Relaxed surfaces of MnMoO4 (C2/m)

Miller indices refer to the conventional cell with roughly a = 10.5 Å, b = 9.5 Å, c = 7.2 Å, beta = 106.7°. A slab's termination, or an adsorbate's site, needn't be the most stable one. Unless it was free, the lattice is the bulk crystal's, which may come from another functional.

A (110) slab with H2O added as an adsorbate (H2Mn16Mo16O65), relaxed in r2SCAN+U with the first 28 atoms held:
99
Lattice="8.9698 0 0 0.1161 11.1041 0 0 0 26.8993" pbc="T T F"
O 4.468 3.557 6.254
O 9.015 9.106 6.25
O 1.399 0.674 6.419
O 1.528 3.454 6.382
O 5.941 6.224 6.425
O 6.07 9.005 6.381
O 7.452 0.543 6.491
O 3.019 6.102 6.488
O 4.605 0.489 6.599
O 7.274 3.625 6.595
O 0.172 6.035 6.594
O 2.848 9.182 6.622
Mn 3.134 1.982 6.667
Mn 7.677 7.533 6.665
Mn 8.769 2.157 6.77
Mn 4.343 7.708 6.775
Mo 5.787 4.481 6.972
Mo 1.629 5.158 7.034
Mo 1.355 10.038 6.975
Mo 6.175 10.707 7.036
O 3.299 1.939 8.73
O 5.508 4.537 8.702
O 7.87 7.497 8.726
O 1.06 10.108 8.702
O 8.702 2.526 8.809
O 1.771 4.984 8.769
O 4.298 8.066 8.814
O 6.319 10.527 8.77
Mo 3.536 1.721 10.445
Mo 8.056 7.265 10.445
Mo 8.307 2.413 10.507
Mo 3.87 7.97 10.508
O 8.155 0.645 10.846
O 5.011 0.866 10.771
O 6.793 3.211 10.832
Mn 5.333 4.735 10.796
O 3.72 6.198 10.822
O 2.318 8.722 10.771
Mn 0.943 10.311 10.793
Mn 2 4.893 10.856
O 0.524 6.375 10.85
Mn 6.519 10.443 10.873
O 6.673 6.349 11.03
O 2.206 0.756 11.071
O 3.616 3.386 11.219
O 8.161 8.928 11.232
O 0.613 3.324 11.393
O 5.106 8.925 11.403
O 5.171 5.022 13.006
O 0.904 10.485 13.005
O 2.148 5.002 13.139
O 6.648 10.553 13.174
O 5.301 2.053 13.41
O 3.566 7.631 13.383
Mn 8.347 9.018 13.426
O 8.13 1.934 13.506
O 7.991 5.108 13.512
O 2.119 2.128 13.626
Mn 3.795 3.481 13.553
Mn 0.465 3.58 13.617
O 6.6 7.701 13.572
Mn 5.005 9.12 13.751
O 3.658 10.708 13.844
Mo 6.482 5.916 13.854
O 0.763 7.485 13.881
Mo 1.963 0.357 13.962
Mo 6.646 1.103 13.971
Mo 2.272 6.614 14.017
O 8.137 9.461 15.383
O 1.434 0.273 15.622
O 4.199 3.397 15.591
O 6.12 5.795 15.551
O 6.612 0.966 15.713
O 0.403 3.868 15.716
O 2.667 6.198 15.663
O 4.627 8.975 16.131
O 1.313 8.234 16.888
Mo 8.713 8.994 16.975
Mo 4.163 3.341 17.338
Mo 0.064 3.908 17.438
Mn 1.463 0.765 17.644
Mn 6.194 6.229 17.559
O 7.663 7.74 17.593
Mn 7.027 0.918 17.748
O 7.474 4.644 17.725
Mn 2.507 6.505 17.687
O 2.644 2.531 17.771
Mo 4.48 9.411 17.81
O 4.25 5.069 17.917
O 8.826 2.176 18.002
O 5.515 2.399 17.961
O 8.817 10.542 17.952
O 3.169 10.595 17.952
O 1.223 4.993 18.226
O 5.875 10.412 18.2
O 5.338 7.749 18.676
O 3.049 8.199 18.847
H 2.252 8.737 18.906
H 4.716 7.444 19.347
